Relaxed surfaces of TiAs (P63/mmc)

Miller indices refer to the conventional cell with roughly a = 3.6 Å, c = 12.0 Å. A slab's termination, or an adsorbate's site, needn't be the most stable one. Unless it was free, the lattice is the bulk crystal's, which may come from another functional.

A (0001) slab (4 As and 4 Ti atoms), relaxed in RPBE with the first 5 atoms held:
8
Lattice="3.6818 0 0 -1.8409 3.1886 0 0 0 25.2561" pbc="T T F"
As 1.841 1.063 6.136
Ti 0 2.126 7.545
As 0 0 9.143
Ti 1.841 1.063 10.571
As 0 2.126 12.185
Ti 1.841 1.063 13.769
As 0 0 15.263
Ti 0 2.126 16.547

A (0001) slab with H added as an adsorbate (12 As, 1 H and 12 Ti atoms), relaxed in RPBE with the first 15 atoms held:
25
Lattice="0 6.3771 0 -5.5227 3.1886 0 0 0 25.2561" pbc="T T F"
As -1.841 1.063 6.136
As -3.682 4.251 6.136
As 0 4.251 6.136
Ti -3.682 2.126 7.545
Ti 0 2.126 7.545
Ti -1.841 5.314 7.545
As 0 0 9.143
As -1.841 3.189 9.143
As -3.682 6.377 9.143
Ti -1.841 1.063 10.571
Ti -3.682 4.251 10.571
Ti 0 4.251 10.571
As -3.682 2.126 12.185
As 0 2.126 12.185
As -1.841 5.314 12.185
Ti -1.841 1.063 13.765
Ti -3.682 4.251 13.787
Ti 0 4.252 13.765
As -1.772 3.149 15.258
As -0.069 6.337 15.258
As -3.682 6.457 15.258
Ti -3.682 2.305 16.559
Ti -5.367 5.225 16.559
Ti -1.997 5.224 16.559
H -3.682 4.251 17.377

A (0001) slab with H added as an adsorbate (12 As, 1 H and 12 Ti atoms), relaxed in RPBE with the first 15 atoms held:
25
Lattice="0 6.3771 0 -5.5227 3.1886 0 0 0 25.2561" pbc="T T F"
As -1.841 1.063 6.136
As -3.682 4.251 6.136
As 0 4.251 6.136
Ti -3.682 2.126 7.545
Ti 0 2.126 7.545
Ti -1.841 5.314 7.545
As 0 0 9.143
As -1.841 3.189 9.143
As -3.682 6.377 9.143
Ti -1.841 1.063 10.571
Ti -3.682 4.251 10.571
Ti 0 4.251 10.571
As -3.682 2.126 12.185
As 0 2.126 12.185
As -1.841 5.314 12.185
Ti -1.65 1.173 13.823
Ti -3.682 4.032 13.824
Ti -0.19 4.361 13.824
As -3.682 6.377 14.662
As -1.842 3.19 15.528
As 0 6.375 15.528
Ti -5.155 5.526 16.464
Ti -2.211 5.53 16.468
Ti -3.68 8.074 16.468
H -3.688 6.373 17.56

A (0001) slab (12 As and 12 Ti atoms), relaxed in RPBE with the first 15 atoms held:
24
Lattice="0 6.3771 0 -5.5227 3.1886 0 0 0 25.2561" pbc="T T F"
As -1.841 1.063 6.136
As -3.682 4.251 6.136
As 0 4.251 6.136
Ti -3.682 2.126 7.545
Ti 0 2.126 7.545
Ti -1.841 5.314 7.545
As 0 0 9.143
As -1.841 3.189 9.143
As -3.682 6.377 9.143
Ti -1.841 1.063 10.571
Ti -3.682 4.251 10.571
Ti 0 4.251 10.571
As -3.682 2.126 12.185
As 0 2.126 12.185
As -1.841 5.314 12.185
Ti -1.673 1.16 13.809
Ti -3.681 4.058 13.808
Ti -0.167 4.348 13.808
As -3.682 6.377 14.757
As 0 0 15.504
As -1.841 3.189 15.504
Ti -5.195 5.504 16.488
Ti -2.169 5.504 16.488
Ti -3.682 8.124 16.488
